Relaxed surfaces of PdRuSbTe3 (Pca21)

Miller indices refer to the conventional cell with roughly a = 6.5 Å, b = 13.0 Å, c = 6.5 Å. A slab's termination, or an adsorbate's site, needn't be the most stable one. Unless it was free, the lattice is the bulk crystal's, which may come from another functional.

A (010) slab (4 Pd, 4 Ru, 4 Sb and 12 Te atoms), relaxed in r2SCAN+rVV10:
24
Lattice="6.487 0 0 0 6.4879 0 0 0 25.9371" pbc="T T F"
Sb 1.063 4.192 7.312
Sb 4.307 5.54 7.312
Pd 3.332 3.318 8.315
Pd 0.088 6.414 8.315
Te 2.575 0.756 8.859
Te 5.819 2.488 8.859
Te 2.22 4.131 10.632
Te 5.464 5.6 10.632
Ru 3.103 0.001 11.392
Ru 6.347 3.243 11.392
Te 0.679 0.818 12.139
Te 3.923 2.426 12.139
Te 0.679 4.062 13.798
Te 3.923 5.67 13.798
Ru 3.103 3.245 14.545
Ru 6.347 6.487 14.545
Te 2.22 0.887 15.305
Te 5.464 2.357 15.305
Te 2.575 4 17.079
Te 5.819 5.732 17.079
Pd 3.332 0.074 17.622
Pd 0.088 3.17 17.622
Sb 1.063 0.948 18.625
Sb 4.307 2.296 18.625

A (100) slab (8 Pd, 8 Ru, 8 Sb and 24 Te atoms), relaxed in r2SCAN+rVV10:
48
Lattice="6.487 0 0 0 13.0162 0 0 0 25.8646" pbc="T T F"
Te 2.435 2.605 7.24
Sb 0.932 12.394 7.229
Te 0.856 5.847 7.304
Te 2.324 9.018 7.256
Pd 0.045 1.669 8.198
Ru 3.155 4.914 8.239
Pd 3.183 11.416 8.177
Ru 0.043 8.122 8.258
Te 5.727 10.602 8.648
Sb 4.044 0.813 8.718
Te 5.614 4.134 8.834
Te 4.047 7.352 8.863
Sb 0.891 0.647 10.491
Te 2.371 4.072 10.478
Te 0.797 7.265 10.512
Te 2.447 10.449 10.581
Pd 3.281 1.566 11.242
Ru 0.002 4.858 11.293
Ru 3.201 8.055 11.336
Pd 6.472 11.302 11.365
Te 5.774 2.418 12.076
Te 4.053 5.642 12.144
Te 5.585 8.844 12.15
Sb 4.077 12.188 12.108
Te 0.81 5.642 13.72
Te 2.341 8.844 13.715
Te 2.53 2.418 13.789
Sb 0.833 12.188 13.757
Ru 6.445 8.055 14.529
Pd 3.229 11.302 14.5
Pd 0.038 1.566 14.622
Ru 3.245 4.858 14.572
Te 5.69 10.449 15.283
Sb 4.135 0.647 15.374
Te 5.614 4.072 15.386
Te 4.041 7.265 15.353
Te 2.37 4.134 17.03
Te 0.803 7.352 17.002
Sb 0.801 0.813 17.147
Te 2.483 10.602 17.216
Ru 6.398 4.914 17.625
Ru 3.286 8.122 17.607
Pd 3.289 1.669 17.666
Pd 6.427 11.416 17.688
Te 5.679 2.605 18.624
Te 4.1 5.847 18.561
Te 5.568 9.018 18.608
Sb 4.176 12.394 18.636

A (001) slab (8 Pd, 8 Ru, 8 Sb and 24 Te atoms), relaxed in r2SCAN+rVV10 with the first 24 atoms held:
48
Lattice="6.4879 0 0 0 13.0162 0 0 0 25.8881" pbc="T T F"
Te 4.1 4.13 10.453
Te 0.856 8.886 10.453
Te 0.766 2.498 10.593
Te 4.01 10.518 10.593
Pd 3.284 1.659 11.339
Ru 6.479 4.927 11.323
Ru 3.235 8.089 11.323
Pd 0.04 11.357 11.339
Te 2.413 5.697 12.14
Te 5.657 7.319 12.14
Sb 5.664 0.75 12.191
Sb 2.42 12.267 12.191
Te 5.632 4.13 13.697
Te 2.388 8.886 13.697
Te 2.478 2.498 13.837
Te 5.722 10.518 13.837
Pd 6.448 1.659 14.582
Ru 3.253 4.927 14.566
Ru 0.009 8.089 14.566
Pd 3.204 11.357 14.582
Sb 4.068 0.75 15.435
Te 0.831 5.697 15.383
Te 4.074 7.319 15.383
Sb 0.824 12.267 15.435
Te 5.48 4.069 7.235
Te 2.236 8.947 7.235
Te 2.301 2.525 7.276
Te 5.545 10.491 7.276
Pd 6.369 1.702 8.203
Ru 3.219 4.86 8.227
Ru 6.462 8.156 8.227
Pd 3.126 11.315 8.203
Sb 3.954 0.795 8.759
Te 0.766 5.697 8.839
Te 4.01 7.319 8.839
Sb 0.71 12.221 8.759
Te 4.015 4.095 17.036
Te 0.771 8.921 17.036
Te 0.654 2.438 17.226
Te 3.898 10.578 17.226
Ru 6.453 4.953 17.648
Ru 3.209 8.063 17.648
Pd 3.126 1.568 17.724
Pd 6.37 11.448 17.724
Te 2.271 5.773 18.546
Te 5.515 7.244 18.546
Sb 5.411 0.702 18.74
Sb 2.167 12.314 18.74

A (110) slab (8 Pd, 8 Ru, 8 Sb and 24 Te atoms), relaxed in r2SCAN+rVV10:
48
Lattice="6.487 0 0 0 14.5435 0 0 0 25.27" pbc="T T F"
Te 3.529 9.068 7.179
Te 2.47 5.403 7.271
Te 2.359 13.93 7.716
Ru 3.294 11.495 7.808
Sb 4.191 3.24 7.976
Pd 0.081 4.349 7.975
Te 5.744 11.817 8.399
Te 0.738 8.412 8.584
Ru 3.16 7.274 9.079
Pd 0.045 14.382 9.104
Sb 0.965 2.319 9.33
Te 5.551 6.265 9.407
Sb 4.043 0.29 9.88
Te 2.409 11.219 10.107
Ru 0.016 10.175 10.428
Pd 3.317 2.863 10.486
Te 2.365 5.496 10.84
Te 4.056 9.06 10.856
Te 5.809 3.275 11.489
Sb 0.892 14.259 11.591
Pd 3.285 13.106 11.843
Ru 6.465 5.831 11.899
Te 0.795 8.377 12.241
Te 5.781 12.002 12.166
Te 4.038 6.167 13.029
Te 2.538 2.542 13.104
Pd 0.042 1.438 13.427
Ru 3.221 8.713 13.371
Sb 4.135 0.285 13.679
Te 2.565 11.268 13.781
Te 0.812 5.483 14.414
Te 5.608 9.048 14.43
Ru 3.259 4.368 14.842
Pd 0.073 11.68 14.784
Te 5.652 3.325 15.163
Sb 0.799 14.253 15.39
Te 2.308 8.279 15.863
Sb 4.209 12.225 15.94
Pd 3.289 0.161 16.166
Ru 6.404 7.269 16.191
Te 3.981 6.132 16.686
Te 2.501 2.726 16.871
Pd 3.324 10.195 17.295
Sb 0.947 11.303 17.294
Ru 0.05 3.048 17.462
Te 5.603 0.613 17.554
Te 5.714 9.141 17.999
Te 0.286 5.476 18.091

A (010) slab (4 Pd, 4 Ru, 4 Sb and 12 Te atoms), relaxed in r2SCAN:
24
Lattice="6.5166 0 0 0 6.5184 0 0 0 25.9821" pbc="T T F"
Sb 1.073 4.216 7.325
Sb 4.331 5.562 7.325
Pd 3.348 3.337 8.323
Pd 0.089 6.441 8.323
Te 2.589 0.756 8.863
Te 5.848 2.503 8.863
Te 2.228 4.151 10.651
Te 5.487 5.626 10.651
Ru 6.374 3.261 11.409
Ru 3.116 6.517 11.409
Te 0.678 0.821 12.156
Te 3.937 2.438 12.156
Te 0.678 4.08 13.826
Te 3.937 5.697 13.826
Ru 6.374 0.001 14.573
Ru 3.116 3.258 14.573
Te 2.228 0.892 15.332
Te 5.487 2.367 15.332
Te 2.589 4.015 17.119
Te 5.848 5.763 17.119
Pd 3.348 0.077 17.659
Pd 0.089 3.182 17.659
Sb 1.073 0.956 18.657
Sb 4.331 2.303 18.657

A (010) slab with OH added as an adsorbate (1 H, 1 O, 4 Pd, 4 Ru, 4 Sb and 12 Te atoms), relaxed in r2SCAN with the first 12 atoms held:
26
Lattice="6.5166 0 0 0 6.5184 0 0 0 25.9821" pbc="T T F"
Sb 1.073 4.216 6.075
Sb 4.331 5.562 6.075
Pd 3.348 3.337 7.073
Pd 0.089 6.441 7.073
Te 2.589 0.756 7.613
Te 5.848 2.503 7.613
Te 2.228 4.151 9.401
Te 5.487 5.626 9.401
Ru 6.374 3.261 10.159
Ru 3.116 6.517 10.159
Te 0.678 0.821 10.906
Te 3.937 2.438 10.906
Te 0.67 4.082 12.571
Te 3.933 5.7 12.578
Ru 3.11 3.262 13.329
Ru 6.375 6.512 13.302
Te 2.221 0.889 14.081
Te 5.497 2.372 14.066
Te 2.534 4.071 15.861
Te 5.827 5.79 15.895
Pd 3.302 0.088 16.483
Pd 0.121 3.241 16.518
Sb 4.321 2.329 17.302
Sb 1.033 0.968 17.502
O 3.681 2.704 19.141
H 4.142 3.456 19.531

A (010) slab with O2H added as an adsorbate (1 H, 2 O, 4 Pd, 4 Ru, 4 Sb and 12 Te atoms), relaxed in r2SCAN with the first 12 atoms held:
27
Lattice="6.5166 0 0 0 6.5184 0 0 0 25.9821" pbc="T T F"
Sb 1.073 4.216 6.075
Sb 4.331 5.562 6.075
Pd 3.348 3.337 7.073
Pd 0.089 6.441 7.073
Te 2.589 0.756 7.613
Te 5.848 2.503 7.613
Te 2.228 4.151 9.401
Te 5.487 5.626 9.401
Ru 6.374 3.261 10.159
Ru 3.116 6.517 10.159
Te 0.678 0.821 10.906
Te 3.937 2.438 10.906
Te 0.672 4.077 12.576
Te 3.926 5.697 12.573
Ru 3.115 3.268 13.297
Ru 6.366 6.516 13.326
Te 2.233 0.894 14.067
Te 5.477 2.372 14.088
Te 2.562 3.989 15.881
Te 5.804 5.706 15.861
Pd 3.392 0.018 16.516
Pd 0.035 3.161 16.49
Sb 1.091 0.921 17.29
Sb 4.28 2.299 17.522
O 0.616 0.242 19.142
H 5.353 6.135 19.31
O 5.731 0.505 19.411
